Relaxed structures from a DFT study of interstitial B at the coincidence interface of Al3Sc(111) with N-terminated TiN(111)

They can include metastable forms and reference structures, such as a clean host or a free molecule. Learned potentials proposed many of the starting structures, and made any amorphous part.

A slab (Al54BN48Sc18Ti36), relaxed in r2SCAN with the first 36 atoms held:
157
Lattice="8.6688 5.0049 0 -8.6688 5.0049 0 0 0 33.49" pbc="T T F"
Ti -2.889 1.67 12.505
Ti -0.014 1.67 12.505
Ti 2.89 1.67 12.505
Ti -7.231 4.176 12.472
Ti -4.341 4.185 12.505
Ti -1.452 4.176 12.472
Ti 1.438 4.185 12.505
Ti 4.328 4.176 12.472
Ti 7.217 4.185 12.505
Ti -2.904 6.675 12.505
Ti 0.001 6.675 12.505
Ti 2.876 6.675 12.505
N -1.452 2.543 13.804
N 4.328 2.543 13.804
N -8.645 4.993 13.804
N -5.816 4.993 13.804
N -2.866 4.993 13.804
N -0.037 4.993 13.804
N 2.913 4.993 13.804
N 5.742 4.993 13.804
N 1.438 7.548 13.804
N -4.341 2.508 13.945
N 1.438 2.508 13.945
N -1.451 7.513 13.945
Al -5.83 3.368 14.939
Al -2.852 3.368 14.939
Al -0.051 3.368 14.939
Al 2.928 3.368 14.939
Al 5.728 3.368 14.939
Al -7.231 5.793 14.939
Al -1.451 5.793 14.939
Al 4.328 5.793 14.939
Al 0.038 8.373 14.939
Sc -1.452 0.84 15.127
Sc -4.341 5.845 15.127
Sc 1.438 5.845 15.127
N -0.006 0.004 6.502
N -4.341 2.507 6.503
N -1.451 2.507 6.502
N 1.439 2.507 6.503
N 4.328 2.507 6.502
N -5.786 5.009 6.502
N -2.896 5.009 6.502
N -0.006 5.009 6.502
N 2.884 5.009 6.502
N 5.773 5.009 6.502
N -1.451 7.512 6.503
N 1.439 7.512 6.502
Ti -1.451 0.839 7.33
Ti 1.439 0.838 7.332
Ti -5.786 3.341 7.332
Ti -2.896 3.341 7.332
Ti -0.006 3.341 7.332
Ti 2.884 3.341 7.332
Ti 5.773 3.341 7.332
Ti -4.341 5.844 7.33
Ti -1.451 5.843 7.332
Ti 1.439 5.843 7.33
Ti 4.328 5.843 7.332
Ti -0.006 8.346 7.332
N -2.896 1.673 8.868
N -0.007 1.673 8.868
N 2.884 1.673 8.868
N -7.23 4.176 8.866
N -4.341 4.176 8.868
N -1.451 4.176 8.867
N 1.439 4.176 8.868
N 4.328 4.176 8.867
N 7.218 4.176 8.868
N -2.896 6.678 8.868
N -0.006 6.678 8.868
N 2.883 6.678 8.868
Ti -0.008 0.007 10.025
Ti -4.34 2.508 10.033
Ti -1.451 2.506 10.025
Ti 1.439 2.508 10.033
Ti 4.328 2.506 10.025
Ti -5.783 5.011 10.025
Ti -2.897 5.012 10.024
Ti -0.004 5.011 10.025
Ti 2.882 5.012 10.025
Ti 5.775 5.011 10.025
Ti -1.451 7.513 10.033
Ti 1.439 7.511 10.025
N -1.452 0.84 11.29
N 1.438 0.844 11.277
N -5.782 3.34 11.276
N -2.9 3.34 11.277
N -0.002 3.34 11.277
N 2.879 3.34 11.277
N 5.777 3.34 11.277
N -4.341 5.845 11.29
N -1.451 5.849 11.277
N 1.438 5.845 11.29
N 4.328 5.849 11.277
N -0.01 8.345 11.277
Al -2.905 1.682 17.403
Al 0.004 1.681 17.401
Al 2.872 1.681 17.401
Sc -7.232 4.176 17.393
Al -4.343 4.164 17.398
Sc -1.45 4.177 17.379
Al 1.439 4.165 17.399
Sc 4.328 4.179 17.38
Al -2.885 6.689 17.397
Al -0.016 6.687 17.403
Al 2.893 6.687 17.4
Al -1.45 9.17 17.4
Al -0.001 0.002 19.787
Sc -4.346 2.513 19.753
Al -1.451 2.508 19.765
Sc 1.439 2.505 19.755
Al 4.327 2.513 19.756
Al -5.8 5.004 19.78
Al -2.897 5.013 19.754
Al -0.006 5.013 19.765
Al 2.882 5.016 19.766
Al 5.771 5.016 19.767
Sc -1.45 7.518 19.75
Al 1.436 7.523 19.788
Sc -1.468 0.854 22.135
Al -0.009 3.335 22.128
Al 2.883 3.342 22.119
Al -2.902 3.353 22.117
Al 5.776 3.356 22.116
Sc 1.434 5.833 22.137
Sc -4.334 5.857 22.099
Al -1.446 5.855 22.117
Al 4.316 5.856 22.131
Al -5.813 3.357 22.167
Al -7.236 5.824 22.17
Al 0.014 8.366 22.167
Sc -1.463 4.194 24.423
Sc 4.326 4.174 24.428
Al -0.073 1.669 24.534
Al 7.189 4.213 24.518
Al -4.346 4.251 24.499
Al 2.833 6.639 24.531
Al -5.729 6.653 24.51
Al -2.889 6.695 24.465
Al 0.003 6.657 24.521
Al -2.931 1.695 24.56
Al 1.433 4.156 24.562
Sc -7.216 4.194 24.68
B -5.365 5.254 26.355
Sc 1.446 2.281 26.836
Sc -4.555 2.663 26.829
Sc -1.476 7.521 26.809
Al -3.022 5.087 26.861
Al -4.353 7.388 26.875
Al -1.61 2.595 26.988
Al -0.039 4.877 26.975
Al 2.861 4.859 26.987
Al 5.627 5.077 26.968
Al 8.259 5.164 26.988
Al 1.354 7.113 26.99
Al -6.723 4.488 27.81
